Relaxed point defects in LaSrInS4 (Pnma)

Each is one defect in a periodic cell, named by the atoms that it adds and removes. Nearby atoms may have rearranged, and its site needn't be the most stable one. Unless it was free, the lattice is the bulk crystal's, which may come from another functional.

In in place of one S atom (In13La12S47Sr12, charge +1), relaxed in r2SCAN+rVV10:
84
Lattice="11.6107 0 0 0 11.9968 0 0 0 14.545" pbc="T T T"
S 1.545 2.983 0.194
S 1.574 6.971 0.235
S 1.525 10.951 0.184
Sr 7.068 0.95 1.326
S 4.839 11.009 1.333
S 4.884 2.966 1.387
S 4.855 6.986 1.399
Sr 7.02 5.024 1.513
Sr 6.982 8.998 1.515
In 10.88 2.976 1.558
In 10.958 7.002 1.593
In 10.874 10.943 1.556
La 2.783 0.946 1.995
La 2.965 4.975 2.194
La 3.031 8.993 2.253
S 8.582 2.961 2.841
S 8.71 7.038 2.802
S 8.614 11.008 2.852
S 0.002 0.948 2.989
S 0.071 4.959 2.984
S 0.14 9.015 2.987
In 5.211 1.576 4.04
S 2.858 2.877 4.179
S 6.113 5.209 4.344
S 5.956 9.09 4.338
S 2.911 6.982 4.394
S 2.961 11.016 4.412
La 9.023 1.017 4.936
La 8.973 5.008 4.96
La 8.87 8.996 5.001
In 5.176 7.093 5.698
Sr 1.34 0.973 5.801
S 10.822 2.961 5.838
Sr 1.353 4.953 5.76
Sr 1.286 8.979 5.786
S 10.753 6.989 5.876
S 10.726 10.976 5.893
In 5.003 10.817 5.973
In 5.43 3.376 6.063
S 7.357 11.356 6.835
S 7.443 7.218 7.148
S 7.754 3.348 7.205
S 4.241 5.117 7.543
S 4.192 8.924 7.539
S 4.128 0.808 7.586
S 0.936 4.981 8.622
S 0.902 0.98 8.659
Sr 10.369 3.005 8.729
Sr 10.353 6.98 8.732
S 0.91 8.975 8.652
Sr 10.372 10.985 8.754
In 6.466 0.9 8.874
In 6.571 4.988 8.953
In 6.476 8.817 8.988
La 2.726 2.96 9.559
La 2.705 6.967 9.607
La 2.719 10.967 9.578
S 8.731 0.983 10.099
S 8.762 8.974 10.15
S 5.641 2.943 10.178
S 8.795 5.015 10.223
S 5.694 10.876 10.222
S 5.634 6.897 10.336
S 11.489 2.985 11.543
S 11.477 10.981 11.545
S 11.49 6.987 11.556
S 2.93 0.973 11.728
S 2.913 4.958 11.741
S 2.919 8.957 11.745
La 8.609 2.977 12.288
La 8.58 10.967 12.261
La 8.605 6.983 12.35
In 0.64 0.986 12.923
Sr 4.607 2.974 13.032
In 0.64 4.991 12.958
In 0.648 8.983 12.959
Sr 4.593 10.95 13.024
S 6.72 0.968 13.066
Sr 4.572 6.963 13.096
S 6.748 4.957 13.192
S 6.744 8.972 13.193
S 9.984 1.003 14.312
S 10.017 4.968 14.326
S 10.02 9.004 14.32

In in place of one S atom (In13La12S47Sr12, charge +3), loosely relaxed in r2SCAN+rVV10:
84
Lattice="11.6107 0 0 0 11.9968 0 0 0 14.545" pbc="T T T"
S 1.566 3.049 0.202
S 1.573 10.941 0.204
S 1.594 6.994 0.26
Sr 7.318 0.998 1.181
S 4.879 6.995 1.418
S 4.909 2.793 1.49
Sr 7.026 4.99 1.518
Sr 7.028 9.004 1.518
S 4.913 11.202 1.488
In 10.879 3.042 1.567
In 10.973 6.997 1.621
In 10.885 10.948 1.573
La 2.629 0.998 1.897
La 3.051 4.987 2.27
La 3.061 9.009 2.276
S 8.695 6.999 2.841
S 8.613 2.974 2.866
S 8.617 11.017 2.867
S 11.604 0.998 3.006
S 0.148 4.965 2.999
S 0.164 9.026 3
In 5.377 0.997 3.819
S 5.938 4.979 4.329
S 5.923 9.017 4.324
S 3.045 2.859 4.383
S 2.886 6.995 4.42
S 3.046 11.143 4.38
La 8.961 0.999 4.987
La 8.875 4.996 5.009
La 8.868 8.999 5.016
In 5.151 6.997 5.674
Sr 1.285 0.999 5.795
Sr 1.28 4.976 5.792
Sr 1.281 9.018 5.794
S 10.736 2.996 5.88
S 10.71 6.998 5.886
S 10.734 10.996 5.88
In 5.071 3.256 6.014
In 5.066 10.735 6.016
S 7.425 2.911 6.918
S 7.422 11.085 6.912
S 7.35 7.003 7.116
S 4.302 1 7.34
S 4.173 5.062 7.548
S 4.167 8.933 7.552
S 0.955 1.001 8.651
Sr 10.379 3.002 8.738
S 0.914 5 8.657
Sr 10.363 6.999 8.741
S 0.913 8.998 8.659
Sr 10.379 10.995 8.738
In 6.511 1.002 8.821
In 6.454 5.083 8.953
In 6.453 8.913 8.954
La 2.704 3.016 9.625
La 2.7 10.983 9.629
La 2.669 6.998 9.655
S 8.745 0.998 10.07
S 8.724 5.01 10.105
S 8.723 8.987 10.106
S 5.637 3.007 10.178
S 5.635 10.993 10.172
S 5.593 6.999 10.34
S 11.489 3.026 11.542
S 11.49 10.976 11.54
S 11.468 7.002 11.569
S 2.946 1.001 11.762
S 2.915 4.988 11.778
S 2.915 9.006 11.778
La 8.593 3.016 12.231
La 8.595 10.982 12.235
La 8.574 6.999 12.315
In 0.638 1.003 12.865
S 6.734 0.999 12.994
In 0.646 5.028 12.988
In 0.646 8.976 12.987
Sr 4.609 2.998 13.08
Sr 4.567 6.998 13.107
Sr 4.609 10.997 13.078
S 6.74 4.981 13.2
S 6.742 9.016 13.2
S 10.038 1.004 14.298
S 10.02 4.986 14.347
S 10.024 9.016 14.349

In in place of one S atom (In13La12S47Sr12, charge -1), loosely relaxed in r2SCAN+rVV10:
84
Lattice="11.6107 0 0 0 11.9968 0 0 0 14.545" pbc="T T T"
S 1.566 3.008 0.162
S 1.526 6.993 0.233
S 1.568 10.986 0.161
S 4.867 3.005 1.38
S 4.845 6.998 1.365
S 4.868 10.989 1.38
Sr 7.054 0.999 1.475
In 10.887 3.042 1.532
In 10.89 10.952 1.535
Sr 6.986 4.997 1.559
In 10.914 6.997 1.603
Sr 6.987 8.998 1.559
La 2.98 0.998 2.148
La 2.956 5.013 2.185
La 2.958 8.982 2.186
S 0.081 0.999 2.802
S 8.665 2.998 2.849
S 8.649 6.997 2.843
S 8.666 10.998 2.849
S 0.082 5.004 2.969
S 0.089 8.989 2.968
S 6.002 0.997 4.221
S 2.738 3.027 4.19
S 2.74 10.969 4.192
S 5.889 5.017 4.357
S 2.845 6.997 4.404
S 5.89 8.976 4.356
La 8.83 4.99 5.046
La 8.83 9.004 5.045
La 8.712 0.999 5.09
Sr 1.134 0.999 5.499
In 5.032 3.023 5.601
In 5.03 10.967 5.604
Sr 1.263 4.976 5.787
In 5.062 6.997 5.791
Sr 1.265 9.018 5.79
S 10.694 2.973 5.859
S 10.706 6.996 5.897
S 10.696 11.02 5.856
S 7.428 6.999 7.041
S 7.526 3.17 7.078
S 7.53 10.824 7.077
In 4.254 0.997 7.312
S 4.155 5.159 7.624
S 4.152 8.835 7.615
S 1.484 1.003 8.352
Sr 10.368 3.004 8.708
S 0.927 4.997 8.669
S 0.923 9.008 8.672
Sr 10.365 10.995 8.705
In 6.532 5.013 8.786
Sr 10.388 6.999 8.76
In 6.532 8.984 8.786
In 6.313 1.001 9.225
La 2.789 7.005 9.545
La 2.847 3.13 9.656
La 2.843 10.872 9.659
S 8.725 1 10.083
S 8.792 4.993 10.132
S 8.793 9.004 10.131
S 5.775 7 10.269
S 5.738 3.188 10.431
S 5.733 10.809 10.427
S 11.525 2.966 11.486
S 11.527 11.033 11.482
S 11.468 7 11.578
S 2.969 1.001 11.716
S 2.927 5.05 11.793
S 2.928 8.949 11.795
La 8.568 3.003 12.266
La 8.569 7 12.264
La 8.57 10.996 12.265
In 0.667 1 12.951
In 0.642 4.984 12.953
Sr 4.667 6.999 13.049
In 0.643 9.015 12.952
Sr 4.575 3.021 13.106
Sr 4.575 10.978 13.106
S 6.713 1 13.15
S 6.777 5.003 13.247
S 6.779 8.996 13.247
S 9.981 1 14.217
S 10.021 4.958 14.285
S 10.024 9.041 14.284

In in place of one S atom (In13La12S47Sr12, charge -3), loosely relaxed in r2SCAN+rVV10:
84
Lattice="11.6107 0 0 0 11.9968 0 0 0 14.545" pbc="T T T"
S 1.546 2.993 0.21
S 1.552 6.991 0.228
S 1.548 10.997 0.209
S 4.855 2.983 1.33
S 4.836 6.997 1.338
S 4.854 11.008 1.329
Sr 7.048 0.997 1.436
In 10.939 3.04 1.575
Sr 6.956 4.999 1.563
In 10.925 6.995 1.582
Sr 6.955 8.994 1.565
In 10.942 10.953 1.576
La 2.947 0.997 2.169
La 2.98 4.986 2.215
La 2.983 9.007 2.22
S 8.69 3.022 2.768
S 8.662 6.997 2.799
S 8.692 10.969 2.768
S 0.049 0.998 2.939
S 0.111 5.026 2.987
S 0.119 8.967 2.983
S 6.23 0.998 4.196
S 2.788 2.988 4.207
S 2.791 11.007 4.21
S 5.919 4.995 4.361
S 2.87 6.993 4.361
S 5.916 9.002 4.361
La 8.953 0.996 4.91
La 8.887 4.996 5.015
La 8.885 8.995 5.018
Sr 1.28 0.999 5.73
In 5.185 2.92 5.673
In 5.179 11.076 5.679
S 10.787 2.991 5.812
Sr 1.342 4.979 5.809
In 5.084 6.998 5.784
Sr 1.344 9.013 5.809
S 10.79 10.998 5.811
S 10.751 6.996 5.881
S 7.72 3.376 7.09
S 7.422 7.003 7.067
S 7.72 10.628 7.086
In 4.282 1.002 7.498
S 4.071 5.183 7.576
S 4.071 8.809 7.566
S 0.827 1.001 8.611
Sr 10.29 3.032 8.68
S 0.843 5.018 8.664
Sr 10.273 7 8.729
S 0.842 8.984 8.664
Sr 10.289 10.97 8.677
In 6.455 4.994 8.791
In 6.457 9.003 8.787
In 6.573 1.001 8.965
La 2.749 7.001 9.52
La 2.644 3.007 9.613
La 2.646 10.994 9.612
S 8.805 1 10.202
S 8.737 5.006 10.208
S 8.737 8.997 10.206
S 5.596 3.132 10.297
S 5.717 7.001 10.252
S 5.588 10.863 10.292
S 11.498 3.008 11.528
S 11.501 10.993 11.524
S 11.447 6.998 11.554
S 2.902 1.002 11.78
S 2.899 5.018 11.767
S 2.899 8.981 11.768
La 8.594 3.022 12.291
La 8.568 7.002 12.295
La 8.603 10.981 12.296
In 0.627 1.001 12.954
Sr 4.603 3.016 13.024
In 0.641 5.015 12.955
Sr 4.625 7.001 13.014
In 0.642 8.984 12.951
Sr 4.604 10.985 13.022
S 6.731 1 13.12
S 6.754 5.003 13.248
S 6.758 9.001 13.249
S 9.986 1.001 14.255
S 10.027 4.99 14.3
S 10.033 9.01 14.299

In in place of one S atom (In13La12S47Sr12, charge +2, atomic moments summing to 0.6 μB), relaxed in r2SCAN+rVV10:
84
Lattice="11.6107 0 0 0 11.9968 0 0 0 14.545" pbc="T T T"
S 1.577 2.992 0.21
S 1.583 6.982 0.247
S 1.537 10.954 0.197
Sr 7.193 0.932 1.239
S 4.919 2.906 1.422
S 4.865 6.971 1.407
S 4.868 11.07 1.371
Sr 7.036 5.015 1.515
Sr 6.999 8.993 1.505
In 10.892 2.999 1.555
In 10.96 6.997 1.605
In 10.885 10.942 1.57
La 2.754 0.942 1.995
La 2.978 4.981 2.218
La 3.056 8.999 2.258
S 8.59 2.954 2.849
S 8.698 7.021 2.835
S 8.623 10.997 2.858
S 0.004 0.973 2.994
S 0.087 4.959 2.997
S 0.156 9.01 2.989
In 5.377 1.694 3.895
S 2.936 2.884 4.256
S 5.94 9.045 4.311
S 6.016 5.052 4.364
S 2.896 6.981 4.401
S 2.987 11.062 4.404
La 9.005 0.998 4.952
La 8.925 5.001 4.987
La 8.857 9 5.018
In 5.159 7.052 5.673
Sr 1.312 0.989 5.786
Sr 1.316 4.968 5.78
Sr 1.282 8.996 5.784
S 10.78 2.981 5.856
S 10.725 6.993 5.886
In 5.027 10.818 5.93
S 10.725 10.981 5.899
In 5.24 3.308 6.166
S 7.362 11.278 6.821
S 7.383 7.116 7.124
S 7.601 3.165 7.155
S 4.23 0.993 7.478
S 4.188 8.965 7.526
S 4.189 5.103 7.567
S 0.931 0.978 8.645
S 0.918 4.977 8.643
Sr 10.366 2.991 8.729
Sr 10.368 6.99 8.742
S 0.923 8.987 8.653
Sr 10.388 10.982 8.756
In 6.506 0.955 8.858
In 6.549 5.002 8.962
In 6.446 8.84 8.964
La 2.71 2.973 9.601
La 2.677 6.971 9.638
La 2.733 10.98 9.584
S 8.751 0.979 10.094
S 8.734 8.974 10.114
S 5.636 2.971 10.2
S 8.786 5.01 10.179
S 5.673 10.928 10.183
S 5.605 6.922 10.321
S 11.491 2.985 11.548
S 11.491 6.982 11.566
S 11.481 10.971 11.552
S 2.942 0.974 11.743
S 2.922 8.979 11.749
S 2.914 4.966 11.766
La 8.59 10.963 12.244
La 8.602 2.986 12.271
La 8.605 6.984 12.334
In 0.648 0.98 12.912
S 6.728 0.972 13.018
Sr 4.612 2.977 13.049
In 0.646 4.989 12.976
In 0.655 8.973 12.974
Sr 4.608 10.958 13.037
Sr 4.578 6.975 13.096
S 6.752 4.967 13.196
S 6.752 8.979 13.181
S 10.001 0.999 14.312
S 10.022 4.965 14.332
S 10.026 8.993 14.335

In in place of one S atom (In13La12S47Sr12, charge -2, atomic moments summing to 0.6 μB), loosely relaxed in r2SCAN+rVV10:
84
Lattice="11.6107 0 0 0 11.9968 0 0 0 14.545" pbc="T T T"
S 1.545 2.999 0.218
S 1.537 6.99 0.234
S 1.544 10.992 0.217
S 4.85 2.99 1.332
S 4.844 6.998 1.342
S 4.849 11.004 1.33
Sr 7.005 0.998 1.481
Sr 6.972 4.994 1.536
Sr 6.972 9.001 1.535
In 10.93 3.028 1.583
In 10.921 6.996 1.602
In 10.933 10.965 1.586
La 2.953 0.997 2.165
La 2.981 4.995 2.209
La 2.979 8.999 2.206
S 8.676 3.006 2.798
S 8.651 6.999 2.804
S 8.677 10.988 2.799
S 0.061 0.998 2.947
S 0.105 5.015 2.989
S 0.109 8.977 2.989
S 2.804 2.999 4.23
S 2.806 10.995 4.229
S 6.135 1 4.298
S 5.926 5.035 4.33
S 5.926 8.958 4.328
S 2.871 6.997 4.354
La 8.926 0.997 4.957
La 8.895 5.004 5.013
La 8.893 8.989 5.016
Sr 1.275 0.999 5.714
In 5.155 3.045 5.658
In 5.156 10.946 5.658
S 10.773 2.987 5.828
Sr 1.325 4.988 5.8
In 5.076 6.997 5.795
Sr 1.327 9.006 5.802
S 10.776 11.004 5.826
S 10.743 6.996 5.893
S 7.675 3.357 7.068
S 7.418 7 7.07
S 7.684 10.642 7.064
In 4.385 0.988 7.398
S 4.078 5.168 7.54
S 4.077 8.815 7.531
S 0.928 1.005 8.606
Sr 10.31 3.023 8.689
S 0.846 5.027 8.66
Sr 10.268 7 8.741
S 0.844 8.972 8.662
Sr 10.31 10.977 8.688
In 6.463 4.999 8.796
In 6.464 9 8.792
In 6.633 1.005 8.935
La 2.755 7 9.516
La 2.648 3.06 9.637
La 2.639 10.941 9.641
S 8.814 1 10.203
S 5.555 3.115 10.247
S 8.731 4.988 10.201
S 5.704 7.003 10.244
S 8.729 9.014 10.201
S 5.537 10.886 10.233
S 11.503 3.004 11.53
S 11.506 10.998 11.531
S 11.439 7 11.562
S 2.91 1.002 11.754
S 2.904 5.032 11.776
S 2.902 8.966 11.779
La 8.619 3.019 12.323
La 8.568 7.001 12.29
La 8.626 10.984 12.327
In 0.648 1.003 12.963
Sr 4.615 3.011 13.017
In 0.638 5.017 12.956
Sr 4.632 7 13.023
In 0.638 8.982 12.957
Sr 4.616 10.989 13.013
S 6.752 1 13.142
S 6.757 4.996 13.221
S 6.758 9.009 13.219
S 10.01 1.002 14.27
S 10.022 4.984 14.306
S 10.025 9.016 14.307

In in place of one Sr atom (In13La12S48Sr11, charge +1), relaxed in r2SCAN+rVV10:
84
Lattice="11.6107 0 0 0 11.9968 0 0 0 14.545" pbc="T T T"
S 1.569 2.991 0.232
S 1.566 11 0.231
S 1.587 6.995 0.264
S 4.82 3 1.402
S 4.817 6.997 1.403
S 4.818 10.999 1.402
Sr 7 0.998 1.497
In 10.906 3.024 1.543
Sr 6.983 4.999 1.516
Sr 6.982 8.998 1.517
In 10.904 10.967 1.544
In 10.936 6.994 1.581
La 2.994 1.002 2.275
La 2.982 4.993 2.29
La 2.986 9 2.293
S 8.665 3 2.83
S 8.653 6.999 2.845
S 8.664 10.995 2.833
S 0.121 0.997 2.989
S 0.101 4.984 2.997
S 0.102 9.005 2.993
S 5.926 1 4.313
S 5.873 4.957 4.316
S 5.871 9.038 4.316
S 2.855 6.997 4.462
S 2.772 2.821 4.6
S 2.774 11.174 4.596
La 8.785 0.999 5.007
La 8.842 4.99 4.996
La 8.839 9 4.997
In 0.989 0.999 5.525
In 5.135 6.998 5.691
S 10.739 2.906 5.849
In 5.143 2.965 5.763
Sr 1.233 4.972 5.808
Sr 1.234 9.023 5.808
In 5.142 11.031 5.763
S 10.737 11.084 5.847
S 10.673 6.996 5.908
S 7.484 3.049 7.033
S 7.389 7.001 7.021
S 7.482 10.953 7.033
S 4.233 4.984 7.514
S 4.231 9.007 7.516
S 4.407 0.999 7.558
S 1.088 1 8.151
Sr 10.417 2.988 8.733
S 0.948 4.993 8.659
S 0.948 9.004 8.66
Sr 10.417 11.008 8.729
Sr 10.403 6.997 8.781
In 6.555 0.998 8.917
In 6.511 5.005 8.852
In 6.509 8.986 8.853
La 2.85 3.008 9.452
La 2.786 6.998 9.545
La 2.848 10.991 9.454
S 8.795 0.997 10.113
S 8.766 4.99 10.11
S 8.767 9.006 10.108
S 5.689 6.996 10.248
S 5.714 3.02 10.266
S 5.714 10.974 10.265
S 11.47 2.968 11.545
S 11.47 11.033 11.542
S 2.898 1 11.615
S 11.481 6.999 11.587
S 2.928 4.979 11.694
S 2.929 9.014 11.693
La 8.572 3.01 12.285
La 8.567 6.999 12.281
La 8.573 10.985 12.288
In 0.668 4.981 12.945
In 0.668 9.019 12.943
In 0.662 1.001 12.972
Sr 4.559 2.985 13.049
Sr 4.559 11.01 13.048
Sr 4.561 6.997 13.059
S 6.732 0.999 13.171
S 6.728 4.998 13.195
S 6.727 8.995 13.196
S 10.032 4.996 14.316
S 10.033 9.005 14.315
S 10.021 1.003 14.354

In in place of one La atom (In13La11S48Sr12, charge -2), relaxed in r2SCAN+rVV10:
84
Lattice="11.6107 0 0 0 11.9968 0 0 0 14.545" pbc="T T T"
S 1.486 3.118 0.115
S 1.483 10.879 0.116
S 1.583 6.998 0.239
S 4.907 3.117 1.344
S 4.905 10.879 1.344
S 4.844 6.996 1.397
Sr 7.042 5.036 1.452
Sr 7.038 8.961 1.455
Sr 6.853 0.999 1.562
In 10.915 2.994 1.573
In 10.949 6.998 1.566
In 10.918 11 1.576
In 2.929 1.002 2.184
La 3.036 4.927 2.272
La 3.039 9.066 2.273
S 8.632 3.027 2.8
S 8.635 10.97 2.799
S 8.701 6.999 2.851
S 0.112 4.99 2.981
S 0.117 9.005 2.981
S 11.486 1.001 3.051
S 5.999 5.026 4.323
S 6.001 8.972 4.324
S 6.054 0.999 4.395
S 2.904 6.999 4.434
S 2.943 3.07 4.531
S 2.945 10.927 4.53
La 8.938 1 4.911
La 8.859 4.989 4.994
La 8.86 9.005 4.994
Sr 1.301 0.999 5.666
In 5.178 3.013 5.692
In 5.155 6.999 5.705
In 5.178 10.985 5.695
Sr 1.248 5.016 5.785
Sr 1.249 8.98 5.788
S 10.714 3.011 5.889
S 10.683 6.997 5.916
S 10.714 10.984 5.888
S 7.418 3.037 7.088
S 7.42 7.001 7.077
S 7.422 10.967 7.085
S 4.249 0.999 7.536
S 4.234 5.026 7.542
S 4.234 8.973 7.544
S 0.96 1.003 8.571
S 0.94 5.005 8.648
S 0.939 8.992 8.65
Sr 10.382 2.991 8.746
Sr 10.383 11.007 8.746
Sr 10.391 6.998 8.787
In 6.489 0.998 8.857
In 6.5 4.996 8.861
In 6.5 8.999 8.861
La 2.802 3.001 9.503
La 2.81 6.998 9.531
La 2.795 10.999 9.505
S 8.734 1 10.116
S 8.758 4.991 10.125
S 8.758 9.005 10.125
S 5.681 2.996 10.267
S 5.707 6.998 10.271
S 5.678 10.998 10.268
S 11.436 2.998 11.529
S 11.432 11.002 11.531
S 11.47 6.999 11.608
S 2.898 1 11.683
S 2.926 4.993 11.674
S 2.928 9.004 11.674
La 8.566 2.999 12.3
La 8.55 6.998 12.29
La 8.564 10.999 12.3
In 0.636 1.001 12.95
In 0.645 4.974 12.986
In 0.644 9.024 12.985
Sr 4.542 2.991 13.073
S 6.699 5.002 13.13
Sr 4.533 6.999 13.074
S 6.702 8.992 13.131
Sr 4.543 11.006 13.073
S 6.725 1 13.203
S 10.005 1.009 14.283
S 9.931 5.032 14.319
S 9.934 8.973 14.317

In in place of one La atom (In13La11S48Sr12, charge -1, atomic moments summing to 0.7 μB), loosely relaxed in r2SCAN+rVV10:
84
Lattice="11.6107 0 0 0 11.9968 0 0 0 14.545" pbc="T T T"
S 1.52 3.134 0.082
S 1.517 10.858 0.081
S 1.577 6.997 0.247
S 4.836 3.01 1.401
S 4.831 6.998 1.388
S 4.835 10.986 1.401
Sr 6.931 1 1.539
In 10.962 2.989 1.546
Sr 7.01 4.992 1.493
In 10.922 6.998 1.542
Sr 7.008 9.005 1.497
In 10.96 11.004 1.543
La 2.98 4.95 2.223
La 2.98 9.046 2.223
In 3.162 1.001 2.533
S 8.698 2.978 2.812
S 8.677 6.997 2.83
S 8.697 11.018 2.813
S 0.231 0.999 2.894
S 0.098 4.994 2.979
S 0.1 9.002 2.978
S 6.003 5 4.33
S 6.004 8.997 4.335
S 6.016 1.001 4.372
S 2.904 6.999 4.414
S 2.942 3.016 4.483
S 2.944 10.981 4.483
La 8.872 0.999 4.989
La 8.873 4.99 4.986
La 8.875 8.999 4.984
Sr 1.265 0.999 5.72
In 5.178 3.011 5.727
In 5.16 6.998 5.69
In 5.177 10.989 5.728
Sr 1.254 5.003 5.77
Sr 1.255 8.993 5.771
S 10.707 2.99 5.876
S 10.695 6.996 5.905
S 10.707 11.003 5.875
S 7.435 3.022 7.086
S 7.422 7.002 7.071
S 7.435 10.984 7.086
S 4.243 1 7.518
S 4.23 5.005 7.503
S 4.23 8.991 7.502
S 0.939 1.001 8.595
S 0.929 5.006 8.632
S 0.929 8.994 8.632
Sr 10.365 2.997 8.745
Sr 10.363 11.001 8.744
Sr 10.378 6.999 8.784
In 6.472 0.997 8.883
In 6.494 5.002 8.858
In 6.494 8.995 8.858
La 2.773 3.003 9.512
La 2.792 6.999 9.516
La 2.773 10.996 9.513
S 8.723 1 10.12
S 8.739 4.997 10.135
S 8.739 8.999 10.136
S 5.66 3.008 10.26
S 5.678 6.999 10.255
S 5.659 10.988 10.263
S 11.423 2.994 11.523
S 11.423 11.008 11.521
S 11.459 6.999 11.609
S 2.9 1 11.675
S 2.917 5 11.663
S 2.919 8.996 11.662
La 8.556 3.001 12.3
La 8.541 6.998 12.311
La 8.555 10.998 12.299
In 0.642 1.002 12.935
In 0.638 4.966 12.965
In 0.636 9.034 12.96
Sr 4.519 2.986 13.085
Sr 4.533 6.998 13.056
Sr 4.518 11.011 13.085
S 6.714 1 13.201
S 6.685 4.992 13.167
S 6.686 9.003 13.17
S 10.021 1.005 14.295
S 9.939 5.02 14.321
S 9.941 8.987 14.319
